Relaxed structures: P2/c ScNbO4(110) on Pna21 MgSiN2(010)

2 cells of ScNbO4(110) on 3 of MgSiN2(010), with [001] along [100]; the film is strained by +3.5% and +0.1% in the plane and −1.6% along its normal. The learned potential PET-MAD placed the film on the substrate, for up to three pairs of terminations. DFT then relaxed up to 6 Å on each side of the interface, with the rest of the substrate held and the rest of the film rigid, and the same atoms of each slab alone.

The interface (36 Mg, 72 N, 20 Nb, 80 O, 20 Sc and 36 Si atoms), relaxed in r2SCAN+rVV10:
264
Lattice="0 5.2609 0 -14.9217 0 0 0 0 50.4" pbc="T T F"
N -14.253 2.891 6.612
N -9.279 2.891 6.612
N -4.306 2.891 6.612
Mg -9.999 4.757 6.768
Mg -5.025 4.757 6.768
Mg -0.051 4.757 6.768
N -12.012 4.677 7.034
N -7.038 4.677 7.034
N -2.064 4.677 7.034
Si -12.716 3.144 7.092
Si -7.742 3.144 7.092
Si -2.768 3.144 7.092
N -12.038 2.048 8.216
N -7.064 2.048 8.216
N -2.09 2.048 8.216
Si -12.505 0.367 8.401
Si -7.532 0.367 8.401
Si -2.558 0.367 8.401
Mg -9.982 2.175 8.384
Mg -5.009 2.175 8.384
Mg -0.035 2.175 8.384
N -14.232 0.256 8.587
N -9.258 0.256 8.587
N -4.284 0.256 8.587
N -11.746 5.019 9.84
N -6.772 5.019 9.84
N -1.798 5.019 9.84
Mg -12.438 3.079 10.039
Mg -7.464 3.079 10.039
Mg -2.49 3.079 10.039
Si -10.015 4.893 10.02
Si -5.041 4.893 10.02
Si -0.067 4.893 10.02
N -14.549 3.203 10.214
N -9.575 3.203 10.214
N -4.601 3.203 10.214
N -14.541 0.576 11.433
N -9.567 0.576 11.433
N -4.593 0.576 11.433
Mg -12.437 0.441 11.647
Mg -7.463 0.441 11.647
Mg -2.489 0.441 11.647
Si -10.012 2.261 11.63
Si -5.038 2.261 11.63
Si -0.065 2.261 11.63
N -11.741 2.373 11.823
N -6.767 2.373 11.823
N -1.793 2.373 11.823
N -14.228 2.888 13.055
N -9.254 2.888 13.055
N -4.28 2.888 13.055
Si -12.499 3 13.248
Si -7.525 3 13.248
Si -2.551 3 13.248
Mg -9.95 4.82 13.231
Mg -4.976 4.82 13.231
Mg -0.003 4.82 13.231
N -12.052 4.688 13.44
N -7.078 4.688 13.44
N -2.104 4.688 13.44
N -12.052 2.057 14.66
N -7.078 2.057 14.66
N -2.104 2.057 14.66
Si -12.499 0.37 14.853
Si -7.525 0.37 14.853
Si -2.551 0.37 14.853
Mg -9.95 2.189 14.87
Mg -4.976 2.189 14.87
Mg -0.003 2.189 14.87
N -14.228 0.257 15.045
N -9.254 0.257 15.045
N -4.28 0.257 15.045
N -11.741 5.004 16.278
N -6.767 5.004 16.278
N -1.793 5.004 16.278
Mg -12.437 3.072 16.453
Mg -7.463 3.072 16.453
Mg -2.489 3.072 16.453
Si -10.012 4.891 16.47
Si -5.038 4.891 16.47
Si -0.065 4.891 16.47
N -14.539 3.204 16.663
N -9.565 3.204 16.663
N -4.591 3.204 16.663
N -14.539 0.573 17.883
N -9.565 0.573 17.883
N -4.591 0.573 17.883
Mg -12.437 0.441 18.093
Mg -7.463 0.441 18.093
Mg -2.489 0.441 18.093
Si -10.012 2.261 18.076
Si -5.038 2.261 18.076
Si -0.065 2.261 18.076
N -11.741 2.373 18.268
N -6.767 2.373 18.268
N -1.793 2.373 18.268
N -14.228 2.888 19.501
N -9.254 2.888 19.501
N -4.28 2.888 19.501
Si -12.492 3 19.689
Si -7.531 2.991 19.709
Si -2.553 3.009 19.687
Mg -9.939 4.824 19.698
Mg -4.998 4.802 19.654
Mg -0.002 4.825 19.671
N -12.046 4.687 19.904
N -7.09 4.682 19.916
N -2.098 4.691 19.872
N -12.014 2.057 21.091
N -7.118 2.052 21.149
N -2.11 2.062 21.087
Si -12.496 0.386 21.308
Si -2.579 0.38 21.272
Mg -4.991 2.162 21.273
Mg -0.043 2.205 21.286
N -4.305 0.239 21.43
Si -7.523 0.342 21.358
Mg -9.902 2.195 21.365
N -9.259 0.213 21.547
N -14.227 0.303 21.467
N -1.83 5.043 22.695
Mg -12.541 3.103 22.777
N -11.78 5.007 22.771
N -6.729 4.987 22.793
Mg -2.424 3.096 22.887
Si -4.967 4.849 22.897
Si -0.122 4.98 22.88
Mg -7.467 3.066 22.994
N -4.49 3.16 23.015
Si -10.041 4.92 23.009
N -14.588 3.293 23.055
N -9.584 3.235 23.27
N -4.358 0.481 24.236
N -9.576 0.644 24.346
N -14.708 0.681 24.276
Si -4.862 2.078 24.285
Si -10.268 2.187 24.478
N -12.009 2.273 24.513
Si -0.09 2.362 24.456
Mg -12.738 0.347 24.555
Mg -7.513 0.48 24.635
Mg -2.291 0.475 24.644
N -6.527 2.301 24.682
N -1.758 2.54 24.796
O -4.256 2.697 25.795
O -14.178 3.078 25.771
O -10.288 2.734 26.079
O -7.318 4.478 26.189
Nb -12.466 2.581 26.43
Nb -6.073 3.067 26.473
Sc -2.413 3.097 26.565
O -12.965 0.838 26.731
O -2.467 5.123 26.852
Sc -8.989 3.788 27.078
O -10.168 0.032 27.287
O -6.858 1.718 27.374
O -1.553 2.097 28.142
O -12.596 3.758 28.056
O -5.253 3.961 28.103
O -9.2 2.293 28.468
Sc -13.6 0.247 28.655
Nb -2.487 0.441 28.677
Sc -6.179 0.38 28.776
O -4.187 1.292 28.846
O -8.062 4.649 28.934
O -0.551 4.684 28.924
Nb -10.11 0.558 29.029
O -11.799 1.323 29.097
O -14.216 2.197 29.737
O -2.868 4.025 29.658
O -6.641 2.198 29.939
Nb -0.921 3.031 29.997
Sc -4.676 3.056 29.993
O -10.403 4.169 29.979
Nb -8.296 3.024 30.069
Sc -12.19 3.1 30.069
O -1.924 1.37 30.532
O -9.318 1.427 30.716
O -13.185 4.844 30.665
O -5.665 4.831 30.679
O -8.336 3.819 31.744
O -0.875 3.819 31.744
O -12.092 2.016 31.845
O -4.631 2.016 31.845
Sc -9.323 0.348 32.379
Sc -1.862 0.348 32.379
Nb -13.104 0.36 32.416
Nb -5.643 0.36 32.416
O -14.784 1.177 32.596
O -7.323 1.177 32.596
O -11.133 4.62 32.622
O -3.672 4.62 32.622
O -9.798 2.156 33.448
O -2.337 2.156 33.448
O -13.445 3.969 33.421
O -5.984 3.969 33.421
Nb -11.478 2.978 33.633
Nb -4.017 2.978 33.633
Sc -7.797 2.987 33.669
Sc -0.337 2.987 33.669
O -12.487 1.315 34.2
O -5.026 1.315 34.2
O -8.78 4.776 34.305
O -1.319 4.776 34.305
O -11.462 3.762 35.357
O -4.001 3.762 35.357
O -7.757 1.958 35.458
O -0.296 1.958 35.458
Sc -12.449 0.29 35.992
Nb -8.768 0.302 36.029
Sc -4.988 0.29 35.992
Nb -1.308 0.302 36.029
O -10.448 1.119 36.209
O -2.988 1.119 36.209
O -14.258 4.562 36.235
O -6.798 4.562 36.235
O -9.11 3.911 37.034
O -1.649 3.911 37.034
O -12.924 2.099 37.061
O -5.463 2.099 37.061
Nb -14.604 2.92 37.246
Nb -7.143 2.92 37.246
Sc -10.923 2.929 37.283
Sc -3.462 2.929 37.283
O -8.152 1.257 37.813
O -0.691 1.257 37.813
O -11.906 4.719 37.918
O -4.445 4.719 37.918
O -14.583 3.714 38.956
O -7.123 3.714 38.956
O -10.882 1.866 39.074
O -3.421 1.866 39.074
Sc -8.097 0.225 39.593
Sc -0.636 0.225 39.593
Nb -11.861 0.209 39.65
Nb -4.4 0.209 39.65
O -13.518 1.06 39.838
O -6.057 1.06 39.838
O -9.876 4.461 39.852
O -2.415 4.461 39.852
O -8.567 2 40.645
O -1.106 2 40.645
O -12.213 3.808 40.625
O -4.752 3.808 40.625
Nb -10.253 2.808 40.85
Nb -2.792 2.808 40.85
Sc -14.045 2.888 40.847
Sc -6.584 2.888 40.847
O -11.154 1.069 41.482
O -3.693 1.069 41.482
O -14.882 4.69 41.486
O -7.422 4.69 41.486
O -10.317 3.486 42.565
O -2.856 3.486 42.565
O -14.201 2.095 42.683
O -6.74 2.095 42.683
Nb -14.588 0.371 43.094
Nb -7.127 0.371 43.094
Sc -10.862 0.008 43.166
Sc -3.401 0.008 43.166
O -8.875 0.347 43.818
O -1.414 0.347 43.818
O -12.881 5.122 43.754
O -5.42 5.122 43.754

The strained slab of P2/c ScNbO4(110) alone (20 Nb, 80 O and 20 Sc atoms), relaxed in r2SCAN+rVV10:
120
Lattice="0 5.2609 0 -14.9217 0 0 0 0 32" pbc="T T F"
O -11.367 2.937 7.002
O -3.907 2.937 7.002
O -14.821 3.428 7.066
O -7.36 3.428 7.066
Sc -9.38 3.264 7.641
Sc -1.919 3.264 7.641
Nb -13.116 2.919 7.725
Nb -5.655 2.919 7.725
O -13.509 1.204 8.16
O -6.048 1.204 8.16
O -9.915 5.044 8.263
O -2.454 5.043 8.263
O -9.094 2.213 9.347
O -1.633 2.212 9.347
O -12.823 3.848 9.338
O -5.362 3.848 9.338
Sc -13.653 0.393 9.989
Sc -6.192 0.393 9.989
Nb -9.98 0.467 9.978
Nb -2.519 0.467 9.977
O -11.669 1.274 10.194
O -4.208 1.273 10.194
O -8.026 4.736 10.212
O -0.565 4.736 10.211
O -14.191 2.217 10.995
O -6.729 2.217 10.995
O -10.366 4.072 10.979
O -2.905 4.072 10.979
Sc -12.144 3.05 11.235
Nb -8.388 3.069 11.18
Sc -4.683 3.05 11.235
Nb -0.927 3.069 11.18
O -9.354 1.407 11.76
O -1.893 1.407 11.76
O -13.115 4.824 11.877
O -5.654 4.824 11.877
O -8.329 3.821 12.915
O -0.868 3.821 12.915
O -12.085 2.018 13.015
O -4.624 2.018 13.015
Sc -9.316 0.35 13.55
Sc -1.855 0.35 13.55
Nb -13.096 0.361 13.586
Nb -5.636 0.361 13.586
O -14.777 1.179 13.766
O -7.316 1.179 13.766
O -11.126 4.622 13.793
O -3.665 4.622 13.793
O -9.791 2.158 14.618
O -2.33 2.158 14.618
O -13.438 3.971 14.591
O -5.977 3.971 14.591
Nb -11.471 2.98 14.804
Sc -7.79 2.989 14.84
Nb -4.01 2.98 14.804
Sc -0.329 2.989 14.84
O -12.48 1.316 15.37
O -5.019 1.316 15.37
O -8.773 4.778 15.475
O -1.312 4.778 15.475
O -11.454 3.763 16.528
O -3.994 3.763 16.528
O -7.75 1.96 16.628
O -0.289 1.96 16.628
Sc -12.441 0.292 17.163
Nb -8.761 0.303 17.199
Sc -4.981 0.292 17.163
Nb -1.3 0.303 17.199
O -10.441 1.121 17.379
O -2.981 1.121 17.379
O -14.251 4.564 17.406
O -6.79 4.564 17.406
O -12.917 2.1 18.231
O -5.456 2.1 18.231
O -9.103 3.913 18.204
O -1.642 3.913 18.204
Nb -14.597 2.922 18.417
Nb -7.136 2.922 18.417
Sc -10.916 2.931 18.453
Sc -3.455 2.931 18.453
O -8.145 1.258 18.983
O -0.684 1.258 18.983
O -11.899 4.72 19.088
O -4.438 4.72 19.088
O -14.576 3.715 20.126
O -7.116 3.715 20.126
O -10.875 1.867 20.244
O -3.414 1.867 20.244
Nb -11.854 0.21 20.821
Sc -8.09 0.226 20.763
Nb -4.393 0.21 20.821
Sc -0.629 0.226 20.763
O -13.51 1.061 21.008
O -6.05 1.061 21.008
O -9.869 4.462 21.023
O -2.408 4.462 21.023
O -8.56 2.001 21.815
O -1.099 2.001 21.815
O -12.206 3.81 21.796
O -4.745 3.81 21.796
Nb -10.245 2.81 22.02
Nb -2.785 2.81 22.02
Sc -14.038 2.889 22.017
Sc -6.577 2.889 22.017
O -11.147 1.071 22.652
O -3.686 1.071 22.652
O -14.875 4.692 22.656
O -7.415 4.692 22.656
O -10.31 3.487 23.736
O -2.849 3.487 23.736
O -14.194 2.097 23.854
O -6.733 2.097 23.854
Sc -10.855 0.01 24.337
Sc -3.394 0.01 24.337
Nb -14.581 0.372 24.264
Nb -7.12 0.372 24.264
O -12.874 5.124 24.924
O -5.413 5.124 24.924
O -8.868 0.349 24.989
O -1.407 0.349 24.989

The interface (36 Mg, 72 N, 20 Nb, 80 O, 20 Sc and 36 Si atoms), relaxed in r2SCAN+rVV10:
264
Lattice="0 5.2609 0 -14.9217 0 0 0 0 50.4" pbc="T T F"
N -12.028 2.103 6.681
N -7.054 2.103 6.681
N -2.08 2.103 6.681
Mg -10.006 2.171 6.838
Mg -5.032 2.171 6.838
Mg -0.058 2.171 6.838
N -14.2 0.272 7.077
N -9.226 0.272 7.077
N -4.252 0.272 7.077
Si -12.575 0.647 7.174
Si -7.601 0.647 7.174
Si -2.627 0.647 7.174
N -11.72 4.99 8.305
N -6.746 4.99 8.305
N -1.772 4.99 8.305
Mg -12.447 3.116 8.415
Mg -7.473 3.116 8.415
Mg -2.499 3.116 8.415
Si -9.989 4.886 8.476
Si -5.016 4.886 8.476
Si -0.042 4.886 8.476
N -14.544 3.203 8.658
N -9.571 3.203 8.658
N -4.597 3.203 8.658
N -14.539 0.575 9.897
N -9.565 0.575 9.897
N -4.591 0.575 9.897
Mg -12.431 0.452 10.139
Mg -7.457 0.452 10.139
Mg -2.483 0.452 10.139
Si -10.015 2.266 10.075
Si -5.042 2.266 10.075
Si -0.068 2.266 10.075
N -11.742 2.385 10.268
N -6.768 2.385 10.268
N -1.794 2.385 10.268
N -14.225 2.888 11.502
N -9.251 2.888 11.502
N -4.277 2.888 11.502
Si -12.499 3 11.697
Si -7.525 3 11.697
Si -2.551 3 11.697
Mg -9.95 4.82 11.68
Mg -4.976 4.82 11.68
Mg -0.003 4.82 11.68
N -12.052 4.688 11.89
N -7.078 4.688 11.89
N -2.104 4.688 11.89
N -12.052 2.057 13.11
N -7.078 2.057 13.11
N -2.104 2.057 13.11
Si -12.499 0.37 13.302
Si -7.525 0.37 13.302
Si -2.551 0.37 13.302
Mg -9.95 2.189 13.319
Mg -4.976 2.189 13.319
Mg -0.003 2.189 13.319
N -14.228 0.257 13.495
N -9.254 0.257 13.495
N -4.28 0.257 13.495
N -11.741 5.004 14.727
N -6.767 5.004 14.727
N -1.793 5.004 14.727
Mg -12.437 3.072 14.903
Mg -7.463 3.072 14.903
Mg -2.489 3.072 14.903
Si -10.012 4.891 14.92
Si -5.038 4.891 14.92
Si -0.065 4.891 14.92
N -14.539 3.204 15.112
N -9.565 3.204 15.112
N -4.591 3.204 15.112
N -14.539 0.573 16.332
N -9.565 0.573 16.332
N -4.591 0.573 16.332
Mg -12.437 0.441 16.542
Mg -7.463 0.441 16.542
Mg -2.489 0.441 16.542
Si -10.012 2.261 16.525
Si -5.038 2.261 16.525
Si -0.065 2.261 16.525
N -11.741 2.373 16.717
N -6.767 2.373 16.717
N -1.793 2.373 16.717
N -14.228 2.888 17.95
N -9.254 2.888 17.95
N -4.28 2.888 17.95
Si -12.499 3 18.142
Si -7.525 3 18.142
Si -2.551 3 18.142
Mg -9.95 4.82 18.125
Mg -4.976 4.82 18.125
Mg -0.003 4.82 18.125
N -12.052 4.688 18.335
N -7.078 4.688 18.335
N -2.104 4.688 18.335
N -12.052 2.057 19.555
N -7.078 2.057 19.555
N -2.104 2.057 19.555
Si -7.533 0.367 19.745
Si -2.541 0.369 19.735
Si -12.495 0.371 19.758
Mg -14.905 2.197 19.767
Mg -9.959 2.178 19.776
Mg -4.971 2.178 19.784
N -4.274 0.237 19.939
N -14.218 0.268 19.94
N -9.263 0.236 19.961
N -1.753 4.985 21.121
N -11.758 5.039 21.216
N -6.78 4.997 21.159
Mg -7.51 3.099 21.343
Mg -2.5 3.103 21.288
Mg -12.352 3.062 21.418
Si -10.032 4.892 21.402
Si -5.055 4.862 21.353
Si -0.035 4.897 21.366
N -14.473 3.215 21.552
N -9.643 3.176 21.617
N -4.548 3.198 21.599
N -4.641 0.542 22.74
Mg -2.552 0.441 22.846
N -9.57 0.544 22.813
N -14.541 0.584 22.804
Si -0.108 2.262 22.897
Mg -7.434 0.544 22.968
Si -5.008 2.212 22.996
N -1.821 2.303 23
Mg -12.456 0.486 23.089
Si -9.966 2.22 23.092
N -6.7 2.473 23.125
N -11.714 2.395 23.419
N -9.046 2.784 24.437
N -14.379 2.996 24.356
Si -2.532 2.974 24.42
N -4.24 2.582 24.544
Si -7.398 3.215 24.5
N -2.406 4.636 24.505
Mg -4.537 4.76 24.548
Si -12.642 3.261 24.628
Mg -9.928 4.604 24.559
Mg -0.392 4.842 24.562
N -7.125 4.9 24.761
N -12.005 4.809 24.855
O -1.696 2.119 25.624
O -6.654 2.405 25.831
O -12.874 2.427 26.109
O -9.551 0.325 26.225
Nb -14.865 1.988 26.276
O -14.642 0.172 26.403
Nb -7.739 0.836 26.357
Sc -11.476 0.973 26.359
Sc -4.674 2.197 26.781
O -10.556 2.91 27.053
O -3.392 3.621 27.053
O -6.598 5.062 27.31
O -0.28 2.647 27.985
O -11.939 0.126 28.096
O -4.076 0.715 28.14
O -7.985 2.043 28.064
Nb -10.717 3.813 28.565
O -5.284 2.905 28.733
Sc -7.167 3.782 28.747
Sc -14.199 4.275 28.712
Nb -3.038 4.282 28.74
O -1.377 5.125 28.805
O -9.052 4.737 28.894
O -12.604 2.991 28.958
O -10.353 2.222 29.724
O -2.758 2.627 29.694
O -13.979 0.732 29.783
O -6.486 0.487 29.867
Sc -8.531 1.26 29.891
Nb -4.896 1.384 29.929
Nb -12.182 1.348 30.026
Sc -0.991 1.577 29.986
O -11.3 4.968 30.53
O -3.815 5.041 30.475
O 0.001 3.35 30.562
O -7.553 3.105 30.657
O -12.321 2.202 31.661
O -4.86 2.202 31.661
O -8.565 0.399 31.762
O -1.104 0.399 31.762
Sc -11.334 3.992 32.296
Nb -7.554 4.003 32.332
Sc -3.873 3.992 32.296
Nb -0.093 4.003 32.332
O -9.524 3.003 32.539
O -2.064 3.003 32.539
O -13.334 4.821 32.513
O -5.873 4.821 32.513
O -14.673 2.352 33.337
O -7.212 2.352 33.337
O -10.859 0.539 33.364
O -3.398 0.539 33.364
Sc -12.86 1.37 33.586
Nb -9.179 1.361 33.55
Sc -5.399 1.37 33.586
Nb -1.718 1.361 33.55
O -8.17 4.958 34.117
O -0.709 4.958 34.117
O -11.877 3.159 34.221
O -4.416 3.159 34.221
O -9.195 2.145 35.274
O -1.735 2.145 35.274
O -12.9 0.341 35.375
O -5.439 0.341 35.375
Nb -11.889 3.946 35.946
Sc -8.209 3.934 35.909
Nb -4.428 3.946 35.946
Sc -0.748 3.934 35.909
O -10.209 4.763 36.126
O -2.748 4.763 36.126
O -13.86 2.945 36.152
O -6.399 2.945 36.152
O -7.733 0.482 36.977
O -0.273 0.482 36.977
O -11.547 2.294 36.95
O -4.086 2.294 36.95
Nb -13.514 1.304 37.163
Sc -9.734 1.312 37.199
Nb -6.053 1.304 37.163
Sc -2.273 1.312 37.199
O -12.505 4.901 37.73
O -5.044 4.901 37.73
O -8.751 3.102 37.834
O -1.29 3.102 37.834
O -13.534 2.097 38.872
O -6.074 2.097 38.872
O -9.775 0.249 38.991
O -2.314 0.249 38.991
Sc -12.56 3.869 39.509
Sc -5.099 3.869 39.509
Nb -8.796 3.853 39.567
Nb -1.335 3.853 39.567
O -10.781 2.844 39.769
O -3.32 2.844 39.769
O -14.6 4.704 39.754
O -7.14 4.704 39.754
O -8.444 2.191 40.542
O -0.983 2.191 40.542
O -12.09 0.383 40.561
O -4.629 0.383 40.561
Nb -10.405 1.192 40.767
Nb -2.944 1.192 40.767
Sc -14.073 1.271 40.763
Sc -6.612 1.271 40.763
O -13.236 3.073 41.402
O -5.775 3.073 41.402
O -9.503 4.713 41.398
O -2.042 4.713 41.398
O -10.34 1.869 42.482
O -2.88 1.869 42.482
O -13.917 0.479 42.6
O -6.456 0.479 42.6
Nb -13.53 4.015 43.01
Nb -6.069 4.015 43.01
Sc -9.795 3.652 43.083
Sc -2.334 3.652 43.083
O -7.776 3.505 43.67
O -0.315 3.505 43.67
O -11.782 3.991 43.735
O -4.321 3.991 43.735
